Computed properties of Fr5HBr4 (I4/m)

Fr5HBr4 was modelled from Fr5HF4 (I4/m; itself a constructed crystal) by replacing F by Br.

Method
Our DFT code relaxed the cell in r2SCAN, with our DFT code's soft PAW datasets, plane waves to 500 eV, Gaussian smearing of 0.02 eV. That geometry also served for the hybrid HSE06 (VASP) and the hybrid DD-r2SCANH+SOC (our DFT code). A copy was also relaxed with PBEsol (our DFT code).

Computing times, on virtual CPUs of a shared AMD EPYC server
Method | k-points | One run
r2SCAN (our DFT code) | 5×5×5 | 1.7 min on 1 CPU
PBEsol (our DFT code) | 5×5×5 | 67 s on 1 CPU
LAK (VASP) | 5×5×5 | not given
mBEEF (VASP) | 5×5×5 | not given
HSE06 (VASP) | 3×3×3 | not given
DD-r2SCANH+SOC (our DFT code) | 3×3×3 | 5.9 min on 12 CPUs
One run is the wall time to compute the 10-atom cell from scratch, at fixed geometry with those k-points, plus any analysis of its bands, orbitals and charges, which differs between methods. One run of DD-r2SCANH+SOC (our DFT code) leaves out the run for its permittivity.

The formation energy's elemental references include the Br2 molecule. DD-r2SCANH is a dielectric-dependent global hybrid on r2SCAN, whose share of exact exchange is 1/ε∞. By the cell's electronic permittivity in r2SCAN, 1/ε∞ is 38.3%.

Structure
{"space_group": "I4/m (No. 87)", "abc_angstrom": [11.54, 11.54, 7.376], "angles": [90, 90, 90], "sites": [["H", "2b", 0, 0, 0.5], ["Br", "8h", 0.3015, 0.0925, 0], ["Fr", "2a", 0, 0, 0], ["Fr", "8h", 0.2196, 0.4074, 0]]}

Properties
Band gap (eV): r2SCAN gives 3.01, HSE06 gives 3.53, PBEsol gives 2.58, DD-r2SCANH+SOC gives 5.13
Formation energy (eV/atom): r2SCAN gives −1.657, PBEsol gives −1.458
Volume per atom (Å³): r2SCAN gives 49.11, PBEsol gives 46.55
Bulk modulus (GPa): PBEsol gives 11
Harmonic-mean electron mass (m_e): r2SCAN gives 0.569, PBEsol gives 0.574
Mean electronic permittivity: r2SCAN gives 2.61, PBEsol gives 2.88
Shear modulus (GPa): PBEsol gives 5
Debye temperature from elasticity (K): PBEsol gives 95
Highest TO phonon at Γ (cm⁻¹): r2SCAN gives 412, PBEsol gives 411

In r2SCAN the gap is indirect; the valence edge is mainly H s. The machine-learned potential PET-MAD-S 1.6 disagrees on the highest TO phonon at Γ, giving 265 cm⁻¹.

Stability
At 0 K, r2SCAN finds a vibration that is very soft or unstable.